Relaxed point defects in ZnWO4 (P2/c)

Each is one defect in a periodic cell, named by the atoms that it adds and removes. Nearby atoms may have rearranged, and its site needn't be the most stable one. Unless it was free, the lattice is the bulk crystal's, which may come from another functional.

W in place of one O atom (O63W17Zn16, charge +6), loosely relaxed in r2SCAN:
96
Lattice="9.3495 -5.7251 0.0041 -9.3495 -5.7251 -0.0041 0.1003 -5.7251 -9.8241" pbc="T T T"
O 1.094 -13.133 -9.66
O 1.423 -9.187 -9.543
O 6.095 -9.231 -9.464
O -3.348 -9.133 -9.461
O 1.208 -6.407 -9.354
O -3.372 -12.224 -9.341
O 5.832 -12.095 -9.314
Zn 4.713 -10.456 -8.565
W 2.429 -7.525 -8.608
W 2.548 -13.465 -8.492
W -2.205 -13.24 -8.451
Zn -4.484 -10.524 -8.536
Zn 0.039 -10.141 -8.498
W -2.374 -7.519 -8.541
Zn 9.27 -10.682 -8.396
O 3.528 -12.137 -7.924
O -5.734 -12.181 -7.826
O -0.996 -12.101 -7.846
O -5.948 -9.247 -7.771
O -1.154 -6.448 -7.751
O -1.234 -14.889 -7.687
O 3.424 -9.206 -7.723
O -1.329 -9.117 -7.612
O 1.398 -13.729 -7.067
O 1.378 -8.028 -7.098
O 1.22 -10.799 -6.983
O -3.377 -7.986 -6.981
O 6.109 -7.919 -6.985
O 5.882 -10.708 -6.855
O 1.212 -4.997 -6.899
O -3.475 -10.766 -6.842
W 2.4 -9.685 -6.218
Zn 0.074 -6.814 -6.156
Zn 0.08 -12.457 -6.123
W -7 -9.639 -6.05
W -2.305 -9.637 -6.093
W 7.083 -9.628 -6.089
Zn -4.62 -6.718 -6.099
Zn 4.781 -6.692 -6.117
O 3.597 -10.77 -5.444
O -5.771 -10.746 -5.388
O -1.077 -10.735 -5.404
O -1.08 -5.018 -5.365
O 3.441 -7.949 -5.346
O -5.955 -7.983 -5.24
O -1.245 -7.97 -5.188
O 8.111 -7.957 -5.185
O 1.415 -9.192 -4.638
O 6.077 -9.162 -4.569
O 1.361 -3.468 -4.569
O -3.239 -9.198 -4.48
O 1.201 -6.389 -4.515
O 1.212 -12.146 -4.423
O -3.477 -6.43 -4.388
O 5.879 -6.404 -4.375
W 2.416 -7.527 -3.901
Zn 0.075 -10.524 -3.777
Zn 4.825 -10.473 -3.768
Zn -4.665 -10.441 -3.715
W -6.928 -7.496 -3.658
W -2.255 -7.529 -3.72
W 7.094 -7.506 -3.655
Zn -0.009 -4.616 -3.683
O -1.083 -12.122 -2.855
O 3.476 -9.196 -2.921
O 3.517 -6.5 -2.943
O -1.141 -6.413 -2.88
O -5.814 -6.319 -2.866
O -5.928 -9.163 -2.779
O -1.308 -3.427 -2.703
O -1.114 -9.183 -2.622
O 1.21 -7.915 -2.296
O 1.38 -2.229 -2.154
O -3.312 -8.077 -2.103
O 5.999 -7.963 -2.107
O 5.814 -5.097 -1.963
O 1.158 -4.969 -2.009
O 1.144 -10.452 -1.926
O -3.537 -5.01 -1.919
W 2.811 -9.758 -1.334
W -2.561 -9.577 -1.224
Zn -4.629 -6.796 -1.195
Zn 4.654 -6.748 -1.24
Zn -0.156 -6.137 -1.165
W 2.393 -3.892 -1.23
W -2.424 -3.805 -1.202
Zn 0.007 -1.179 -1.192
W 0.256 -8.839 -1.08
O 3.501 -5.093 -0.495
O -0.91 -10.357 -0.429
O 3.383 -8.208 -0.363
O -1.302 -7.899 -0.371
O -5.757 -5.231 -0.321
O -1.192 -4.823 -0.307
O 3.374 -2.298 -0.313
O -1.408 -2.169 -0.239

W in place of one O atom (O63W17Zn16, charge +8), loosely relaxed in r2SCAN:
96
Lattice="9.3495 -5.7251 0.0041 -9.3495 -5.7251 -0.0041 0.1003 -5.7251 -9.8241" pbc="T T T"
O -3.203 -14.952 -9.498
O 1.189 -13.925 -9.525
O 1.34 -9.22 -9.521
O -3.265 -12.253 -9.439
O -3.358 -9.072 -9.398
O 5.834 -12.048 -9.34
O 1.186 -6.406 -9.331
Zn 4.677 -10.431 -8.575
W 2.402 -7.533 -8.573
W -2.116 -13.248 -8.497
Zn -4.345 -10.626 -8.54
Zn -0.025 -10.187 -8.499
W -2.453 -7.482 -8.49
W 2.654 -13.639 -8.353
Zn 9.302 -10.692 -8.435
O 3.571 -12.197 -7.993
O -0.896 -12.086 -7.943
O -1.176 -14.884 -7.755
O -1.156 -6.446 -7.784
O -5.762 -12.245 -7.743
O 3.371 -9.231 -7.722
O -5.802 -9.304 -7.647
O -1.371 -9.104 -7.622
O 1.325 -8.048 -7.092
O 1.509 -13.668 -6.956
O 1.18 -10.821 -6.957
O -3.416 -7.92 -6.954
O 6.183 -7.848 -7.038
O 5.888 -10.626 -6.89
O 1.241 -4.919 -6.895
O -3.478 -10.763 -6.829
W 2.341 -9.68 -6.222
Zn 0.045 -6.803 -6.167
Zn 0.1 -12.43 -6.12
W -2.313 -9.625 -6.095
W 7.122 -9.581 -6.144
Zn -4.721 -6.707 -6.095
Zn 4.779 -6.718 -6.106
W -7.011 -9.652 -5.913
O 3.554 -10.791 -5.487
O -1.1 -10.744 -5.439
O 3.396 -7.949 -5.378
O -1.086 -5.006 -5.421
O -5.79 -10.79 -5.308
O -1.194 -13.646 -5.225
O -1.306 -7.942 -5.222
O -5.958 -7.998 -5.122
O 1.358 -9.191 -4.625
O 6.117 -9.062 -4.627
O -3.275 -9.178 -4.485
O 1.171 -6.375 -4.547
O 1.331 -3.475 -4.475
O -3.583 -6.368 -4.406
O 5.908 -6.341 -4.421
O 1.237 -12.123 -4.345
Zn 4.825 -10.33 -3.993
Zn 0.043 -10.516 -3.86
W 2.396 -7.511 -3.919
W -2.359 -7.486 -3.788
Zn -4.708 -10.386 -3.69
W 7.111 -7.432 -3.703
Zn -0.046 -4.672 -3.704
W -6.922 -7.462 -3.546
O 3.444 -9.171 -3.091
O -1.262 -6.332 -2.987
O -1.026 -12.079 -2.889
O 3.485 -6.488 -2.947
O -5.969 -9.147 -2.699
O -1.063 -9.149 -2.664
O -5.857 -6.244 -2.707
O -1.368 -3.446 -2.736
O 1.158 -7.822 -2.319
O -3.28 -8.058 -2.121
O 6.027 -7.797 -2.141
O 1.337 -2.238 -2.098
O 5.793 -5.053 -2.001
O 1.059 -5.032 -1.957
O -3.937 -4.594 -1.842
O 1.571 -10.273 -1.488
W 3.497 -9.902 -1.407
W -2.537 -9.588 -1.252
Zn 4.626 -6.657 -1.271
Zn -0.371 -6.187 -1.279
W 0.312 -8.94 -1.226
W 2.295 -3.951 -1.19
W -2.393 -3.619 -1.185
Zn -0.009 -1.144 -1.155
Zn -4.67 -7.022 -1.097
O -0.895 -10.439 -0.568
O -1.195 -7.886 -0.462
O 3.441 -5.141 -0.484
O 3.481 -8.395 -0.412
O -1.307 -4.819 -0.378
O -1.457 -2.165 -0.275
O -5.672 -5.44 -0.155
O 3.323 -2.404 -0.248

W in place of one O atom (O63W17Zn16, charge -2), loosely relaxed in r2SCAN:
96
Lattice="9.3495 -5.7251 0.0041 -9.3495 -5.7251 -0.0041 0.1003 -5.7251 -9.8241" pbc="T T T"
O 1.147 -12.454 -9.464
O 1.427 -9.27 -9.496
O -3.236 -9.135 -9.508
O -3.289 -14.868 -9.444
O 6.017 -12.084 -9.357
O -3.514 -12.11 -9.311
O 1.216 -6.515 -9.32
W 2.482 -13.692 -8.728
Zn 4.637 -10.59 -8.553
Zn -4.551 -10.467 -8.608
Zn 0.083 -10.508 -8.57
W 2.434 -7.606 -8.565
W -2.198 -7.505 -8.593
W -2.388 -13.282 -8.523
Zn -9.096 -10.582 -8.383
O -1.088 -12.18 -7.856
O 3.59 -12.188 -7.941
O -5.771 -12.211 -7.792
O -1.011 -6.404 -7.809
O -5.878 -9.326 -7.656
O -1.225 -9.188 -7.703
O 3.415 -9.21 -7.665
O -1.27 -14.859 -7.647
O -3.263 -7.97 -7.083
O 1.346 -8.046 -7.058
O 5.993 -7.931 -6.966
O 1.474 -13.819 -6.943
O -3.449 -10.753 -6.901
O 1.194 -10.791 -6.911
O 5.871 -10.712 -6.898
O 1.271 -5.132 -6.718
Zn -4.751 -6.786 -6.293
Zn 0.127 -12.54 -6.218
W -2.265 -9.632 -6.166
W 2.356 -9.657 -6.133
W -6.958 -9.603 -6.056
W 7.056 -9.63 -6.122
Zn 0.135 -6.791 -6.064
Zn 4.645 -6.702 -6.053
O 3.564 -10.752 -5.399
O -1.083 -10.722 -5.386
O -1.085 -5.013 -5.394
O -5.707 -10.735 -5.347
O -1.279 -7.957 -5.275
O -1.251 -13.689 -5.219
O -5.897 -8.015 -5.153
O 3.332 -7.971 -5.247
O -3.313 -9.178 -4.64
O 1.314 -9.224 -4.611
O 6.055 -9.175 -4.557
O 1.202 -12.214 -4.489
O -3.553 -6.439 -4.515
O 1.39 -3.485 -4.503
O 1.147 -6.502 -4.355
O 5.872 -6.417 -4.412
W -2.323 -7.514 -3.771
Zn -4.648 -10.418 -3.693
Zn 4.71 -10.435 -3.718
W -6.95 -7.511 -3.652
W 7.089 -7.517 -3.688
Zn 0.024 -4.683 -3.732
Zn 0.029 -10.403 -3.614
W 2.381 -7.628 -3.616
O -1.187 -6.343 -2.996
O -1.104 -12.111 -2.91
O 3.405 -9.168 -2.902
O -1.352 -9.106 -2.853
O -5.73 -6.41 -2.939
O 3.535 -6.431 -2.924
O -1.269 -3.426 -2.771
O -5.931 -9.172 -2.748
O -3.396 -7.966 -2.198
O 1.301 -10.864 -2.106
O 1.226 -8.014 -2.071
O 6.046 -7.956 -2.134
O 1.377 -2.25 -2.112
O 5.81 -5.054 -1.959
O -3.5 -4.978 -1.966
O 1.158 -4.971 -2.025
W -2.472 -9.508 -1.3
Zn -0.103 -6.344 -1.349
W 2.439 -9.646 -1.189
Zn -4.702 -6.694 -1.199
Zn 4.716 -6.714 -1.233
W 2.37 -3.896 -1.22
W -2.352 -3.816 -1.238
Zn 0.111 -0.895 -1.25
O -0.911 -10.282 -0.565
O 3.542 -5.045 -0.519
O 3.569 -8.068 -0.437
O -1.481 -7.772 -0.401
O -5.836 -5.153 -0.359
O -1.136 -4.904 -0.444
O 3.364 -2.302 -0.296
O -1.28 -2.169 -0.33
W 0.414 -8.662 -0.172

W in place of one O atom (O63W17Zn16, charge -4), loosely relaxed in r2SCAN:
96
Lattice="9.3495 -5.7251 0.0041 -9.3495 -5.7251 -0.0041 0.1003 -5.7251 -9.8241" pbc="T T T"
O 1.085 -12.393 -9.487
O 1.43 -9.269 -9.489
O -3.244 -9.132 -9.502
O 6.002 -12.098 -9.381
O 6.129 -9.217 -9.442
O -3.433 -12.189 -9.323
O 1.219 -6.514 -9.303
W 2.388 -13.708 -8.738
Zn -4.494 -10.589 -8.614
Zn 0.134 -10.563 -8.588
W 2.437 -7.615 -8.552
W -2.196 -7.495 -8.601
W -2.119 -13.374 -8.548
Zn 4.622 -10.625 -8.549
Zn -9.002 -10.504 -8.402
O 3.565 -12.202 -7.93
O -5.751 -12.236 -7.779
O -1.014 -12.149 -7.794
O -1.007 -6.379 -7.844
O -5.889 -9.346 -7.681
O -1.204 -9.194 -7.725
O 3.418 -9.218 -7.65
O -1.256 -14.93 -7.499
O -3.252 -7.976 -7.1
O 1.346 -8.04 -7.04
O 1.479 -13.823 -6.91
O -3.425 -10.769 -6.897
O 1.201 -10.791 -6.875
O 5.823 -10.787 -6.89
O 6.096 -8.012 -6.949
O 1.28 -5.146 -6.712
Zn -4.765 -6.801 -6.308
Zn 0.15 -12.555 -6.166
W -2.235 -9.64 -6.188
W 6.964 -9.669 -6.085
W -6.911 -9.618 -6.073
W 2.357 -9.649 -6.111
Zn 4.749 -6.806 -6.11
Zn 0.12 -6.744 -6.075
O -5.677 -10.76 -5.371
O -1.068 -10.708 -5.361
O 3.551 -10.745 -5.358
O -1.114 -5.018 -5.359
O -1.282 -7.943 -5.319
O 3.349 -7.975 -5.226
O 8.124 -7.979 -5.151
O -5.876 -8.022 -5.146
O -3.32 -9.176 -4.687
O 1.306 -9.215 -4.598
O 1.215 -12.207 -4.459
O 6.008 -9.167 -4.512
O -3.575 -6.431 -4.54
O 1.424 -3.488 -4.504
O 5.881 -6.42 -4.422
O 1.144 -6.518 -4.345
W -2.34 -7.511 -3.812
Zn 0.019 -4.64 -3.767
Zn -4.64 -10.434 -3.724
Zn 4.663 -10.434 -3.662
W 7.101 -7.509 -3.672
Zn 0.044 -10.378 -3.558
W 2.382 -7.635 -3.597
W -6.934 -7.521 -3.642
O -1.22 -6.321 -3.057
O -1.113 -12.085 -2.897
O -1.376 -9.09 -2.911
O -5.726 -6.422 -2.902
O 3.539 -6.415 -2.935
O 3.362 -9.167 -2.844
O -1.272 -3.41 -2.763
O -5.924 -9.181 -2.749
O -3.47 -7.973 -2.29
O 1.204 -8.016 -2.064
O 6.042 -7.938 -2.117
O 1.158 -4.942 -2.052
O 1.376 -2.251 -2.11
O 1.254 -10.852 -2.04
O -3.508 -4.965 -1.97
O 5.78 -5.03 -2.002
Zn -0.105 -6.308 -1.426
W -2.527 -9.46 -1.342
Zn 4.695 -6.706 -1.24
W 2.375 -3.885 -1.222
W -2.36 -3.81 -1.227
Zn 0.12 -0.881 -1.241
W 2.399 -9.601 -1.07
Zn -4.632 -6.69 -1.13
O -1.55 -7.626 -0.653
O -0.994 -10.245 -0.635
O 3.544 -5.04 -0.514
O -1.12 -4.88 -0.461
O 3.48 -7.988 -0.449
O -5.843 -5.144 -0.339
O 3.359 -2.304 -0.296
O -1.275 -2.158 -0.339
W 0.22 -8.584 -0.179

W in place of one O atom (O63W17Zn16, charge +3, atomic moments summing to 0.9 μB), loosely relaxed in r2SCAN:
96
Lattice="9.3495 -5.7251 0.0041 -9.3495 -5.7251 -0.0041 0.1003 -5.7251 -9.8241" pbc="T T T"
O 1.443 -14.885 -9.554
O -3.216 -14.931 -9.459
O -3.262 -9.21 -9.519
O 1.437 -9.202 -9.529
O 1.223 -12.116 -9.389
O 1.272 -6.473 -9.369
O -3.44 -12.164 -9.335
O 5.899 -12.164 -9.329
W 2.427 -13.249 -8.726
Zn -4.534 -10.494 -8.656
Zn 4.73 -10.458 -8.674
W -2.229 -13.279 -8.649
Zn 0.077 -10.371 -8.634
W -2.263 -7.566 -8.6
W 2.477 -7.582 -8.603
Zn -8.944 -10.615 -8.53
O -5.743 -12.138 -7.854
O -1.096 -12.175 -7.826
O 3.573 -12.207 -7.842
O -5.869 -9.221 -7.794
O -1.077 -6.504 -7.793
O -1.277 -9.226 -7.67
O 3.449 -9.208 -7.701
O -1.249 -14.866 -7.593
O 1.317 -13.663 -7.102
O -3.319 -8.022 -7.052
O 1.411 -7.978 -7.076
O 5.998 -8.038 -7.032
O -3.49 -10.783 -6.866
O 5.792 -10.813 -6.927
O 1.194 -10.711 -6.929
W -9.066 -9.388 -6.272
Zn -4.596 -6.745 -6.158
Zn 0.012 -12.174 -6.121
W -2.326 -9.627 -6.14
W 2.403 -9.629 -6.146
W 6.758 -9.569 -6.148
W -6.552 -9.521 -6.12
Zn 0.022 -6.906 -6.134
Zn 4.729 -6.747 -6.116
O -1.08 -4.905 -5.477
O -5.767 -10.903 -5.355
O 3.565 -10.764 -5.397
O -1.12 -10.705 -5.334
O -5.921 -7.953 -5.22
O -1.329 -8.006 -5.198
O 3.397 -7.998 -5.247
O 8.127 -8.026 -5.229
O -7.972 -9.18 -4.647
O -3.369 -9.202 -4.578
O 1.354 -9.178 -4.626
O 5.952 -9.218 -4.571
O 1.139 -6.419 -4.481
O 1.187 -12.177 -4.45
O 5.91 -6.489 -4.427
O -3.512 -6.414 -4.43
Zn 0.026 -10.341 -3.661
W -2.374 -7.572 -3.663
W 2.362 -7.522 -3.717
Zn -4.605 -10.464 -3.615
Zn 4.632 -10.482 -3.637
W -7.014 -7.519 -3.605
W 7.115 -7.542 -3.631
Zn -0.058 -4.877 -3.552
O 3.561 -6.426 -2.959
O -1.08 -12.13 -2.913
O -1.154 -6.472 -2.919
O -5.809 -6.408 -2.918
O -6.009 -9.186 -2.817
O 3.371 -9.169 -2.812
O -1.305 -3.496 -2.808
O -1.317 -9.198 -2.737
O 1.335 -7.982 -2.184
O -3.364 -8.019 -2.114
O 6.057 -7.983 -2.133
O 1.313 -2.244 -2.123
O 1.16 -10.756 -2.009
O -3.526 -5.034 -1.974
O 1.165 -5.032 -1.984
O 5.864 -5.063 -1.935
W 2.349 -9.636 -1.282
Zn 0.023 -6.771 -1.253
Zn 4.729 -6.753 -1.261
W -2.29 -9.675 -1.194
Zn -4.655 -6.767 -1.225
W -2.338 -3.925 -1.225
W 2.355 -3.926 -1.232
Zn -0.016 -1.008 -1.183
O -5.812 -5.008 -0.518
O -1.139 -5.033 -0.489
O 3.543 -5.048 -0.511
O -1.092 -10.739 -0.417
O 3.361 -7.931 -0.387
O -1.308 -7.966 -0.317
O -1.324 -2.276 -0.31
O 3.385 -2.288 -0.336

W in place of one O atom (O63W17Zn16, charge +1, atomic moments summing to 0.9 μB), loosely relaxed in r2SCAN:
96
Lattice="9.3495 -5.7251 0.0041 -9.3495 -5.7251 -0.0041 0.1003 -5.7251 -9.8241" pbc="T T T"
O 1.431 -14.886 -9.573
O -3.256 -14.913 -9.483
O -3.265 -9.202 -9.516
O 1.433 -9.208 -9.523
O 1.237 -12.142 -9.371
O 1.254 -6.492 -9.388
O 5.911 -12.162 -9.344
O -3.506 -12.127 -9.344
W 2.445 -13.269 -8.668
W -2.282 -13.235 -8.633
Zn -4.568 -10.462 -8.645
Zn 4.759 -10.464 -8.621
Zn 0.081 -10.394 -8.637
W -2.26 -7.566 -8.598
W 2.456 -7.591 -8.598
Zn -8.871 -10.618 -8.516
O -5.779 -12.136 -7.852
O -1.114 -12.114 -7.864
O 3.611 -12.177 -7.844
O -5.898 -9.22 -7.796
O -1.077 -6.513 -7.787
O -1.283 -14.761 -7.681
O -1.269 -9.223 -7.681
O 3.443 -9.203 -7.7
O 1.344 -13.666 -7.094
O -3.316 -8.026 -7.054
O 1.396 -7.97 -7.061
O 5.992 -8.013 -7.052
O 5.919 -10.876 -6.941
O -3.488 -10.767 -6.871
O 1.201 -10.712 -6.926
W -9.193 -9.42 -6.294
Zn 0.021 -12.214 -6.158
W 6.916 -9.62 -6.178
W -6.688 -9.596 -6.126
W -2.316 -9.622 -6.145
W 2.404 -9.626 -6.138
Zn -4.603 -6.759 -6.146
Zn 0.036 -6.776 -6.109
Zn 4.745 -6.774 -6.126
O -5.786 -10.924 -5.375
O 3.588 -10.76 -5.416
O -1.107 -10.714 -5.359
O -1.204 -13.719 -5.261
O -5.952 -8.003 -5.235
O -1.305 -7.999 -5.203
O 3.4 -8.008 -5.249
O -1.065 -4.99 -5.227
O -8.025 -9.152 -4.632
O -3.351 -9.197 -4.588
O 1.364 -9.203 -4.611
O 5.996 -9.154 -4.577
O 1.18 -12.15 -4.458
O -3.504 -6.425 -4.423
O 1.167 -6.449 -4.44
O 5.895 -6.44 -4.425
Zn 0.008 -10.384 -3.666
Zn 4.703 -10.437 -3.687
W -2.341 -7.564 -3.662
W 7.061 -7.573 -3.673
W 2.387 -7.542 -3.7
Zn -4.609 -10.456 -3.648
W -7.026 -7.527 -3.648
Zn -0.006 -4.835 -3.525
O -5.8 -6.421 -2.968
O -1.098 -12.178 -2.935
O -1.138 -6.491 -2.87
O 3.574 -6.428 -2.946
O -6.006 -9.202 -2.816
O 3.387 -9.185 -2.809
O -1.292 -3.477 -2.764
O -1.317 -9.205 -2.744
O 1.344 -7.991 -2.172
O -3.374 -8.016 -2.134
O 6.036 -7.977 -2.136
O 1.326 -2.249 -2.132
O 1.156 -10.754 -2.014
O -3.527 -5.022 -1.983
O 1.175 -5.044 -1.956
O 5.851 -5.047 -1.941
W 2.347 -9.635 -1.277
Zn -4.669 -6.753 -1.254
W -2.305 -9.661 -1.187
Zn 0.028 -6.8 -1.209
Zn 4.718 -6.754 -1.243
W -2.333 -3.918 -1.227
W 2.372 -3.921 -1.23
Zn -0.032 -1.008 -1.217
O -5.826 -5.026 -0.521
O -1.143 -5.032 -0.485
O 3.554 -5.034 -0.491
O -1.109 -10.74 -0.429
O 3.366 -7.953 -0.372
O -1.36 -7.951 -0.323
O -1.322 -2.274 -0.308
O 3.375 -2.282 -0.336

W in place of one O atom (O63W17Zn16, charge +5, atomic moments summing to 0.9 μB), loosely relaxed in r2SCAN:
96
Lattice="9.3495 -5.7251 0.0041 -9.3495 -5.7251 -0.0041 0.1003 -5.7251 -9.8241" pbc="T T T"
O 1.085 -13.078 -9.666
O 1.427 -9.189 -9.539
O 6.055 -9.223 -9.459
O -3.325 -9.147 -9.464
O 1.208 -6.415 -9.353
O -3.385 -12.206 -9.331
O 5.839 -12.103 -9.32
Zn 4.696 -10.454 -8.561
W 2.424 -7.526 -8.6
W 2.525 -13.459 -8.513
W -2.219 -13.232 -8.452
Zn -4.499 -10.513 -8.534
Zn 0.042 -10.155 -8.498
W -2.356 -7.515 -8.546
Zn 9.305 -10.634 -8.444
O 3.512 -12.136 -7.939
O -5.739 -12.176 -7.822
O -1.014 -12.099 -7.828
O -5.96 -9.241 -7.776
O -1.14 -6.43 -7.776
O -1.25 -14.895 -7.684
O 3.421 -9.196 -7.711
O -1.323 -9.116 -7.614
O 1.387 -13.731 -7.069
O 1.366 -8.022 -7.1
O 1.216 -10.784 -6.974
O -3.365 -7.978 -6.985
O 6.096 -7.932 -6.981
O 5.872 -10.721 -6.856
O 1.207 -4.995 -6.899
O -3.478 -10.761 -6.84
W 2.401 -9.673 -6.192
Zn 0.073 -6.798 -6.162
Zn 0.083 -12.454 -6.12
W -7 -9.635 -6.062
W -2.306 -9.637 -6.092
W 7.078 -9.637 -6.098
Zn -4.617 -6.721 -6.099
Zn 4.748 -6.723 -6.105
O 3.595 -10.783 -5.446
O -5.764 -10.736 -5.402
O -1.082 -10.737 -5.399
O -1.084 -5.029 -5.376
O 3.402 -7.969 -5.324
O -5.956 -7.978 -5.247
O -1.241 -7.974 -5.186
O 8.114 -7.971 -5.191
O -7.985 -9.187 -4.575
O 1.395 -9.202 -4.633
O 6.08 -9.172 -4.569
O -3.241 -9.2 -4.482
O 1.201 -6.378 -4.521
O 1.212 -12.141 -4.422
O -3.463 -6.437 -4.377
O 5.884 -6.419 -4.391
Zn 0.07 -10.508 -3.76
Zn 4.824 -10.474 -3.763
W 2.383 -7.519 -3.838
Zn -4.67 -10.444 -3.719
W -6.93 -7.496 -3.661
W -2.241 -7.536 -3.702
W 7.094 -7.518 -3.66
Zn 0 -4.636 -3.703
O 3.542 -6.468 -2.968
O -1.079 -12.13 -2.874
O 3.499 -9.2 -2.94
O -1.116 -6.413 -2.886
O -5.8 -6.333 -2.879
O -5.924 -9.152 -2.78
O -1.296 -3.439 -2.712
O -1.12 -9.181 -2.602
O 1.298 -7.94 -2.283
O 1.379 -2.216 -2.151
O -3.302 -8.055 -2.095
O 6.013 -7.969 -2.106
O 5.793 -5.09 -1.977
O 1.172 -4.952 -2.023
O 1.141 -10.477 -1.884
O -3.513 -5.017 -1.92
W 2.798 -9.7 -1.336
Zn 4.66 -6.74 -1.252
W -2.576 -9.588 -1.209
Zn -4.635 -6.771 -1.195
Zn -0.101 -6.181 -1.197
W 2.397 -3.876 -1.232
W -2.397 -3.82 -1.2
Zn 0.001 -1.147 -1.195
W 0.258 -8.905 -1.006
O -1.013 -10.456 -0.465
O 3.502 -5.08 -0.499
O 3.404 -8.162 -0.359
O -1.312 -7.94 -0.306
O -5.759 -5.186 -0.333
O -1.16 -4.856 -0.33
O 3.373 -2.283 -0.314
O -1.39 -2.184 -0.241

W in place of one O atom (O63W17Zn16, charge +7, atomic moments summing to 0.9 μB), loosely relaxed in r2SCAN:
96
Lattice="9.3495 -5.7251 0.0041 -9.3495 -5.7251 -0.0041 0.1003 -5.7251 -9.8241" pbc="T T T"
O -3.178 -14.908 -9.506
O 1.365 -9.199 -9.505
O -3.254 -12.239 -9.431
O -3.381 -9.053 -9.413
O 1.206 -14.72 -9.328
O 5.843 -12.034 -9.342
O 1.198 -6.403 -9.333
Zn -4.328 -10.624 -8.566
Zn 4.681 -10.433 -8.581
W 2.41 -7.519 -8.569
W -2.103 -13.25 -8.504
Zn -0.034 -10.175 -8.523
W -2.398 -7.447 -8.516
W 2.754 -13.748 -8.44
Zn 9.386 -10.615 -8.422
O 3.568 -12.249 -8.031
O -0.876 -12.082 -7.95
O -5.746 -12.218 -7.759
O -1.124 -6.394 -7.802
O -1.19 -14.879 -7.736
O 3.396 -9.21 -7.705
O -5.71 -9.31 -7.586
O -1.354 -9.081 -7.637
O 1.34 -8.021 -7.077
O 1.533 -13.715 -7.027
O -3.163 -13.554 -7.049
O 1.204 -10.786 -6.953
O -3.378 -7.898 -6.966
O 5.877 -10.631 -6.895
O -3.453 -10.756 -6.844
O 1.259 -4.961 -6.827
Zn 0.144 -12.452 -6.167
W 2.358 -9.652 -6.203
Zn 0.056 -6.762 -6.158
W -2.301 -9.604 -6.106
W 7.105 -9.575 -6.145
Zn -4.697 -6.678 -6.114
Zn 4.785 -6.674 -6.1
W -7.02 -9.611 -5.911
O 3.571 -10.757 -5.456
O -1.082 -10.717 -5.449
O 3.384 -7.886 -5.358
O -1.095 -4.986 -5.408
O -5.786 -10.739 -5.294
O -1.198 -13.636 -5.23
O -1.282 -7.929 -5.221
O -5.952 -7.956 -5.109
O 1.379 -9.171 -4.594
O 6.091 -9.056 -4.647
O -3.266 -9.171 -4.497
O 1.146 -6.367 -4.49
O 1.324 -3.447 -4.466
O 1.221 -12.143 -4.39
O -3.571 -6.386 -4.394
O 5.897 -6.345 -4.409
Zn 4.868 -10.355 -3.917
W 2.388 -7.489 -3.886
Zn 0.044 -10.518 -3.839
W -2.33 -7.495 -3.773
Zn -4.691 -10.381 -3.683
W 7.109 -7.446 -3.7
Zn -0.072 -4.625 -3.678
W -6.941 -7.449 -3.555
O 3.517 -9.108 -3.066
O -1.243 -6.317 -2.993
O -1.044 -12.084 -2.899
O 3.47 -6.453 -2.921
O -5.964 -9.112 -2.704
O -1.096 -9.144 -2.668
O -5.912 -6.183 -2.691
O -1.407 -3.428 -2.74
O 1.181 -7.78 -2.183
O -3.266 -8.028 -2.107
O 6.006 -7.815 -2.133
O 1.329 -2.222 -2.102
O 5.767 -5.054 -1.991
O 1.321 -10.507 -1.89
O 1.069 -4.991 -1.943
O -3.953 -4.661 -1.843
W 3.177 -9.998 -1.51
W -2.529 -9.6 -1.269
Zn -0.349 -6.195 -1.289
W 0.36 -9.023 -1.187
Zn 4.594 -6.716 -1.239
W 2.313 -3.918 -1.187
W -2.495 -3.671 -1.198
Zn -0.039 -1.148 -1.153
Zn -4.637 -6.933 -1.109
O -0.968 -10.486 -0.579
O 3.456 -5.104 -0.479
O 3.36 -8.352 -0.422
O -1.066 -7.878 -0.409
O -1.322 -4.818 -0.408
O 3.338 -2.345 -0.262
O -1.464 -2.173 -0.271
O -5.715 -5.328 -0.153
